Relaxed structures: P63/mmc Pt2B(0001) on Pnma Ru4Si3(001)

8 cells of Pt2B(0001) on 3 of Ru4Si3(001), with [1-100] along [100]; the film is strained by +2.8% and +2.1% in the plane and −2.1% along its normal. The learned potential PET-MAD placed the film on the substrate, for up to three pairs of terminations. DFT then relaxed up to 6 Å on each side of the interface, with the rest of the substrate held and the rest of the film rigid, and the same atoms of each slab alone.

The interface (24 B, 48 Pt, 48 Ru and 36 Si atoms), relaxed in r2SCAN+rVV10:
156
Lattice="0 5.1723 0 -12.0214 0 0 0 0 44.8" pbc="T T F"
Ru -11.022 1.693 7.215
Ru -7.015 1.693 7.215
Ru -3.008 1.693 7.215
Si -11.018 4.391 7.188
Si -7.01 4.391 7.188
Si -3.003 4.391 7.188
Si -9.018 0.82 8.173
Si -5.011 0.82 8.173
Si -1.004 0.82 8.173
Ru -9.016 3.535 8.261
Ru -5.008 3.535 8.261
Ru -1.001 3.535 8.261
Si -11.02 2.562 9.421
Si -7.013 2.562 9.421
Si -3.005 2.562 9.421
Ru -11.021 5.17 9.537
Ru -7.014 5.17 9.537
Ru -3.006 5.17 9.537
Ru -9.015 1.77 10.477
Ru -5.008 1.77 10.477
Ru -1.001 1.77 10.477
Si -9.015 4.485 10.783
Si -5.008 4.485 10.783
Si -1 4.485 10.783
Ru -11.018 3.389 11.68
Ru -7.011 3.389 11.68
Ru -3.004 3.389 11.68
Ru -11.02 0.796 12.147
Ru -7.013 0.796 12.147
Ru -3.005 0.796 12.147
Si -9.016 1.945 12.938
Si -5.009 1.945 12.938
Si -1.002 1.945 12.938
Ru -9.016 4.352 13.376
Ru -5.009 4.352 13.376
Ru -1.002 4.352 13.376
Ru -11.02 2.539 14.358
Ru -7.013 2.539 14.358
Ru -3.005 2.539 14.358
Si -11.02 5.148 14.414
Si -7.013 5.148 14.414
Si -3.005 5.148 14.414
Si -9.016 3.367 15.607
Si -5.009 3.367 15.607
Si -1.002 3.367 15.607
Ru -9.016 0.896 15.676
Ru -5.009 0.896 15.676
Ru -1.002 0.896 15.676
Ru -11.02 4.276 16.692
Ru -7.013 4.276 16.692
Ru -3.005 4.276 16.692
Si -11.02 1.805 16.761
Si -7.013 1.805 16.761
Si -3.005 1.805 16.761
Si -9.023 0.009 17.941
Si -5.009 0.016 17.929
Si -0.996 0.009 17.941
Ru -9.015 2.621 17.986
Ru -5.009 2.615 17.99
Ru -1.003 2.621 17.987
Ru -11.02 0.815 19.003
Ru -7.014 0.793 19.004
Ru -3.004 0.793 19.004
Si -7.018 3.188 19.488
Si -3 3.187 19.491
Si -11.02 3.146 19.606
Ru -9.039 4.381 20.216
Ru -5.008 4.382 20.187
Ru -0.981 4.381 20.218
Ru -8.994 1.81 20.66
Ru -5.009 1.815 20.722
Ru -1.025 1.809 20.66
Si -11.02 0.538 21.448
Si -7.029 0.675 21.503
Si -2.989 0.671 21.502
Ru -7.002 3.498 21.956
Ru -3.017 3.494 21.959
Ru -11.019 3.288 22.078
Ru -9.071 0.049 22.744
Ru -0.947 0.049 22.745
Ru -5.009 0.025 22.751
Si -8.9 2.517 22.94
Si -1.116 2.515 22.941
Si -5.012 2.686 22.98
Pt -6.593 3.831 24.746
Pt -3.442 3.829 24.749
Pt -11.029 1.088 24.8
Pt -9.565 3.71 24.933
Pt -0.475 3.714 24.938
Pt -8.043 1.212 24.962
Pt -1.993 1.21 24.959
Pt -5.019 1.341 25.009
B -9.515 0.352 26.296
B -6.507 0.45 26.333
B -3.531 0.449 26.33
B -0.523 0.353 26.298
B -11.03 2.872 26.329
B -8.029 2.968 26.329
B -2.009 2.967 26.332
B -5.019 3.099 26.255
Pt -6.535 3.881 27.505
Pt -3.503 3.881 27.507
Pt -11.029 1.173 27.575
Pt -1.991 1.25 27.641
Pt -8.048 1.251 27.642
Pt -5.019 1.342 27.647
Pt -9.548 3.792 27.616
Pt -0.489 3.791 27.62
Pt -9.526 0.394 29.935
Pt -6.52 0.394 29.935
Pt -3.515 0.394 29.935
Pt -0.51 0.394 29.935
Pt -11.028 2.98 29.935
Pt -8.023 2.98 29.935
Pt -5.018 2.98 29.935
Pt -2.012 2.98 29.935
B -11.028 1.251 31.289
B -8.023 1.251 31.289
B -5.018 1.251 31.289
B -2.012 1.251 31.289
B -9.526 3.837 31.289
B -6.52 3.837 31.289
B -3.515 3.837 31.289
B -0.51 3.837 31.289
Pt -9.526 0.394 32.643
Pt -6.521 0.394 32.643
Pt -3.515 0.394 32.643
Pt -0.51 0.394 32.643
Pt -11.029 2.98 32.643
Pt -8.023 2.98 32.643
Pt -5.018 2.98 32.643
Pt -2.013 2.98 32.643
Pt -11.026 1.252 34.961
Pt -8.02 1.252 34.961
Pt -5.015 1.252 34.961
Pt -2.01 1.252 34.961
Pt -9.523 3.838 34.961
Pt -6.518 3.838 34.961
Pt -3.512 3.838 34.961
Pt -0.507 3.838 34.961
B -9.521 0.39 36.389
B -6.516 0.39 36.389
B -3.511 0.39 36.389
B -0.505 0.39 36.389
B -11.024 2.976 36.389
B -8.019 2.976 36.389
B -5.013 2.976 36.389
B -2.008 2.976 36.389
Pt -11.027 1.242 37.672
Pt -8.022 1.242 37.672
Pt -5.016 1.242 37.672
Pt -2.011 1.242 37.672
Pt -9.524 3.828 37.672
Pt -6.519 3.828 37.672
Pt -3.514 3.828 37.672
Pt -0.508 3.828 37.672

The strained slab of P63/mmc Pt2B(0001) alone (24 B and 48 Pt atoms), relaxed in r2SCAN+rVV10:
72
Lattice="0 5.1723 0 -12.0214 0 0 0 0 25.92" pbc="T T F"
Pt -2.002 1.257 6.55
Pt -11.016 1.26 6.55
Pt -8.007 1.268 6.552
Pt -5.004 1.262 6.551
Pt -3.504 3.845 6.55
Pt -0.499 3.844 6.55
Pt -9.512 3.851 6.551
Pt -6.507 3.853 6.551
B -9.517 0.419 7.857
B -6.513 0.419 7.861
B -3.508 0.417 7.858
B -0.502 0.418 7.855
B -11.02 3.004 7.855
B -8.016 3.005 7.86
B -5.011 3.004 7.858
B -2.005 3.003 7.857
Pt -11.032 1.277 9.291
Pt -8.029 1.269 9.292
Pt -5.021 1.273 9.291
Pt -2.014 1.279 9.291
Pt -9.53 3.859 9.291
Pt -6.523 3.855 9.291
Pt -3.516 3.863 9.291
Pt -0.511 3.865 9.291
Pt -9.528 0.421 11.607
Pt -6.522 0.421 11.607
Pt -3.517 0.421 11.607
Pt -0.512 0.421 11.607
Pt -11.03 3.008 11.607
Pt -8.025 3.008 11.607
Pt -5.02 3.008 11.607
Pt -2.014 3.008 11.607
B -11.03 1.279 12.961
B -8.025 1.279 12.961
B -5.019 1.279 12.961
B -2.014 1.279 12.961
B -9.527 3.865 12.961
B -6.522 3.865 12.961
B -3.517 3.865 12.961
B -0.511 3.865 12.961
Pt -9.528 0.421 14.315
Pt -6.522 0.421 14.315
Pt -3.517 0.421 14.315
Pt -0.512 0.421 14.315
Pt -11.03 3.008 14.315
Pt -8.025 3.008 14.315
Pt -5.02 3.008 14.315
Pt -2.014 3.008 14.315
Pt -11.028 1.28 16.633
Pt -8.022 1.28 16.633
Pt -5.017 1.28 16.633
Pt -2.011 1.28 16.633
Pt -9.525 3.866 16.633
Pt -6.52 3.866 16.633
Pt -3.514 3.866 16.633
Pt -0.509 3.866 16.633
B -9.523 0.417 18.061
B -6.518 0.417 18.061
B -3.513 0.417 18.061
B -0.507 0.417 18.061
B -11.026 3.004 18.061
B -8.021 3.004 18.061
B -5.015 3.004 18.061
B -2.01 3.004 18.061
Pt -11.029 1.269 19.344
Pt -8.024 1.269 19.344
Pt -5.018 1.269 19.344
Pt -2.013 1.269 19.344
Pt -9.526 3.856 19.344
Pt -6.521 3.856 19.344
Pt -3.516 3.856 19.344
Pt -0.51 3.856 19.344

The interface (24 B, 48 Pt, 48 Ru and 36 Si atoms), relaxed in r2SCAN+rVV10:
156
Lattice="0 5.1723 0 -12.0214 0 0 0 0 44.8" pbc="T T F"
Si -11.018 2.55 7.162
Si -7.011 2.55 7.162
Si -3.004 2.55 7.162
Ru -11.015 5.031 7.261
Ru -7.008 5.031 7.261
Ru -3.001 5.031 7.261
Ru -9.013 1.786 8.081
Ru -5.006 1.786 8.081
Ru -0.999 1.786 8.081
Si -9.01 4.556 8.536
Si -5.003 4.556 8.536
Si -0.996 4.556 8.536
Ru -11.017 3.359 9.411
Ru -7.01 3.359 9.411
Ru -3.003 3.359 9.411
Ru -11.019 0.775 9.829
Ru -7.011 0.775 9.829
Ru -3.004 0.775 9.829
Si -9.013 1.975 10.536
Si -5.006 1.975 10.536
Si -0.999 1.975 10.536
Ru -9.016 4.358 11.039
Ru -5.009 4.358 11.039
Ru -1.002 4.358 11.039
Ru -11.02 2.539 12.029
Ru -7.013 2.539 12.029
Ru -3.005 2.539 12.029
Si -11.02 5.148 12.085
Si -7.013 5.148 12.085
Si -3.005 5.148 12.085
Ru -9.016 0.896 13.348
Ru -5.009 0.896 13.348
Ru -1.002 0.896 13.348
Si -9.016 3.367 13.279
Si -5.009 3.367 13.279
Si -1.002 3.367 13.279
Si -11.02 1.805 14.432
Si -7.013 1.805 14.432
Si -3.005 1.805 14.432
Ru -11.02 4.276 14.364
Ru -7.013 4.276 14.364
Ru -3.005 4.276 14.364
Si -9.016 0.025 15.626
Si -5.009 0.025 15.626
Si -1.002 0.025 15.626
Ru -9.016 2.633 15.682
Ru -5.009 2.633 15.682
Ru -1.002 2.633 15.682
Ru -11.02 0.82 16.664
Ru -7.013 0.82 16.664
Ru -3.005 0.82 16.664
Si -11.02 3.228 17.101
Si -7.013 3.228 17.101
Si -3.005 3.228 17.101
Ru -9.016 4.376 17.893
Ru -5.009 4.376 17.893
Ru -1.002 4.376 17.893
Ru -9.023 1.785 18.342
Ru -4.997 1.788 18.347
Ru -1.007 1.791 18.351
Si -11.018 0.692 19.235
Si -7.013 0.674 19.208
Si -3.006 0.701 19.251
Ru -11.027 3.417 19.588
Ru -7.01 3.396 19.573
Ru -2.999 3.428 19.603
Ru -0.994 0.062 20.546
Ru -9.004 0.053 20.554
Ru -5.028 0.057 20.55
Si -9.019 2.604 20.564
Si -5.005 2.601 20.582
Si -1.001 2.579 20.609
Si -7.011 4.407 21.835
Ru -10.976 1.695 21.911
Ru -7.022 1.727 21.919
Ru -3.04 1.682 21.911
Si -11.02 4.399 21.883
Si -3.007 4.406 21.918
Ru -9.007 3.476 22.808
Ru -5.008 3.481 22.819
Ru -1.01 3.473 22.817
Si -5.091 0.791 22.941
Si -0.97 0.762 22.865
Si -8.966 0.847 22.983
Pt -7.171 2.139 24.741
Pt -10.295 1.946 24.786
Pt -4.083 1.86 24.851
Pt -2.756 4.375 24.855
Pt -1.182 1.759 24.98
Pt -11.649 4.457 24.952
Pt -8.656 4.739 25.078
Pt -5.724 4.687 25.061
B -1.17 3.643 26.232
B -5.688 1.243 26.329
B -8.682 1.303 26.304
B -4.236 3.724 26.324
B -2.677 1.007 26.366
B -11.686 1.051 26.365
B -10.148 3.784 26.358
B -7.194 3.872 26.446
Pt -10.239 2.042 27.537
Pt -7.174 2.1 27.522
Pt -4.131 1.998 27.575
Pt -2.637 4.483 27.599
Pt -1.182 1.937 27.656
Pt -11.746 4.535 27.655
Pt -8.728 4.717 27.708
Pt -5.629 4.677 27.705
Pt -11.696 1.177 29.962
Pt -8.691 1.177 29.962
Pt -5.685 1.177 29.962
Pt -2.68 1.177 29.962
Pt -10.193 3.763 29.962
Pt -7.188 3.763 29.962
Pt -4.183 3.763 29.962
Pt -1.177 3.763 29.962
B -10.193 2.034 31.317
B -7.188 2.034 31.317
B -4.183 2.034 31.317
B -1.177 2.034 31.317
B -11.696 4.621 31.317
B -8.691 4.621 31.317
B -5.685 4.621 31.317
B -2.68 4.621 31.317
Pt -11.696 1.177 32.671
Pt -8.691 1.177 32.671
Pt -5.685 1.177 32.671
Pt -2.68 1.177 32.671
Pt -10.194 3.763 32.671
Pt -7.188 3.763 32.671
Pt -4.183 3.763 32.671
Pt -1.177 3.763 32.671
Pt -10.191 2.035 34.988
Pt -7.185 2.035 34.988
Pt -4.18 2.035 34.988
Pt -1.175 2.035 34.988
Pt -11.693 4.621 34.988
Pt -8.688 4.621 34.988
Pt -5.683 4.621 34.988
Pt -2.677 4.621 34.988
B -11.692 1.173 36.417
B -8.686 1.173 36.417
B -5.681 1.173 36.417
B -2.675 1.173 36.417
B -10.189 3.759 36.417
B -7.184 3.759 36.417
B -4.178 3.759 36.417
B -1.173 3.759 36.417
Pt -10.192 2.025 37.7
Pt -7.187 2.025 37.7
Pt -4.181 2.025 37.7
Pt -1.176 2.025 37.7
Pt -11.695 4.611 37.7
Pt -8.689 4.611 37.7
Pt -5.684 4.611 37.7
Pt -2.679 4.611 37.7

The interface (24 B, 48 Pt, 48 Ru and 36 Si atoms), relaxed in r2SCAN+rVV10:
156
Lattice="0 5.1723 0 -12.0214 0 0 0 0 44.8" pbc="T T F"
Ru -9.012 2.197 7.286
Ru -5.005 2.197 7.286
Ru -0.998 2.197 7.286
Si -9.015 4.886 7.37
Si -5.008 4.886 7.37
Si -1.001 4.886 7.37
Ru -11.013 3.312 8.072
Ru -7.006 3.312 8.072
Ru -2.999 3.312 8.072
Ru -11.02 0.66 8.509
Ru -7.013 0.66 8.509
Ru -3.005 0.66 8.509
Si -9.014 1.732 9.562
Si -5.007 1.732 9.562
Si -1 1.732 9.562
Ru -9.014 4.321 9.793
Ru -5.007 4.321 9.793
Ru -1 4.321 9.793
Ru -11.019 2.518 10.71
Ru -7.012 2.518 10.71
Ru -3.005 2.518 10.71
Si -11.018 5.127 10.812
Si -7.011 5.127 10.812
Si -3.004 5.127 10.812
Si -9.016 3.367 11.996
Si -5.009 3.367 11.996
Si -1.002 3.367 11.996
Ru -9.016 0.896 12.065
Ru -5.009 0.896 12.065
Ru -1.002 0.896 12.065
Ru -11.02 4.276 13.081
Ru -7.013 4.276 13.081
Ru -3.005 4.276 13.081
Si -11.02 1.805 13.15
Si -7.013 1.805 13.15
Si -3.005 1.805 13.15
Si -9.016 0.025 14.344
Si -5.009 0.025 14.344
Si -1.002 0.025 14.344
Ru -9.016 2.633 14.4
Ru -5.009 2.633 14.4
Ru -1.002 2.633 14.4
Ru -11.02 0.82 15.381
Ru -7.013 0.82 15.381
Ru -3.005 0.82 15.381
Si -11.02 3.228 15.819
Si -7.013 3.228 15.819
Si -3.005 3.228 15.819
Ru -9.016 4.376 16.61
Ru -5.009 4.376 16.61
Ru -1.002 4.376 16.61
Ru -9.016 1.79 17.092
Ru -5.009 1.79 17.092
Ru -1.002 1.79 17.092
Si -11.019 0.712 17.932
Si -7.017 0.714 17.935
Si -3.004 0.714 17.939
Ru -11.019 3.469 18.244
Ru -7.017 3.467 18.242
Ru -3.005 3.46 18.241
Ru -5.011 0.013 19.331
Ru -1.002 0.021 19.34
Si -5.005 2.648 19.349
Ru -9.021 0.038 19.35
Si -1.011 2.648 19.354
Si -9.017 2.651 19.359
Si -3.008 4.368 20.441
Ru -11.037 1.764 20.455
Ru -6.993 1.766 20.464
Ru -3.018 1.769 20.497
Si -11.021 4.333 20.48
Si -7.018 4.354 20.465
Si -5.021 0.885 21.692
Si -0.997 0.885 21.718
Ru -9.005 3.405 21.703
Ru -1.026 3.43 21.729
Ru -5.01 3.456 21.737
Si -9.021 0.916 21.759
Ru -7.043 0.004 22.691
Ru -11 5.168 22.688
Ru -3.012 5.161 22.679
Si -11.073 2.467 22.758
Si -6.939 2.492 22.804
Si -3.042 2.606 22.866
Pt -4.737 3.855 24.632
Pt -9.152 0.894 24.698
Pt -1.616 3.713 24.666
Pt -0.234 1.044 24.839
Pt -10.691 3.471 24.845
Pt -7.754 3.553 24.789
Pt -6.173 1.191 24.906
Pt -3.234 1.305 24.936
B -10.733 0.185 26.102
B -7.665 0.238 26.178
B -1.741 0.333 26.221
B -9.207 2.719 26.241
B -0.209 2.795 26.234
B -6.199 2.909 26.236
B -3.206 3.025 26.181
B -4.689 0.391 26.297
Pt -9.25 1.016 27.448
Pt -4.722 3.8 27.409
Pt -1.656 3.769 27.417
Pt -0.149 1.095 27.53
Pt -10.707 3.657 27.52
Pt -7.757 3.691 27.488
Pt -6.266 1.174 27.562
Pt -3.17 1.252 27.565
Pt -10.715 0.302 29.832
Pt -7.71 0.302 29.832
Pt -4.704 0.302 29.832
Pt -1.699 0.302 29.832
Pt -9.212 2.888 29.832
Pt -6.207 2.888 29.832
Pt -3.202 2.888 29.832
Pt -0.196 2.888 29.832
B -9.212 1.159 31.187
B -6.207 1.159 31.187
B -3.201 1.159 31.187
B -0.196 1.159 31.187
B -10.715 3.745 31.187
B -7.71 3.745 31.187
B -4.704 3.745 31.187
B -1.699 3.745 31.187
Pt -10.715 0.302 32.541
Pt -7.71 0.302 32.541
Pt -4.705 0.302 32.541
Pt -1.699 0.302 32.541
Pt -9.213 2.888 32.541
Pt -6.207 2.888 32.541
Pt -3.202 2.888 32.541
Pt -0.196 2.888 32.541
Pt -9.21 1.16 34.858
Pt -6.204 1.16 34.858
Pt -3.199 1.16 34.858
Pt -0.194 1.16 34.858
Pt -10.712 3.746 34.858
Pt -7.707 3.746 34.858
Pt -4.702 3.746 34.858
Pt -1.696 3.746 34.858
B -10.711 0.298 36.287
B -7.705 0.298 36.287
B -4.7 0.298 36.287
B -1.695 0.298 36.287
B -9.208 2.884 36.287
B -6.203 2.884 36.287
B -3.197 2.884 36.287
B -0.192 2.884 36.287
Pt -9.211 1.15 37.57
Pt -6.206 1.15 37.57
Pt -3.2 1.15 37.57
Pt -0.195 1.15 37.57
Pt -10.714 3.736 37.57
Pt -7.708 3.736 37.57
Pt -4.703 3.736 37.57
Pt -1.698 3.736 37.57
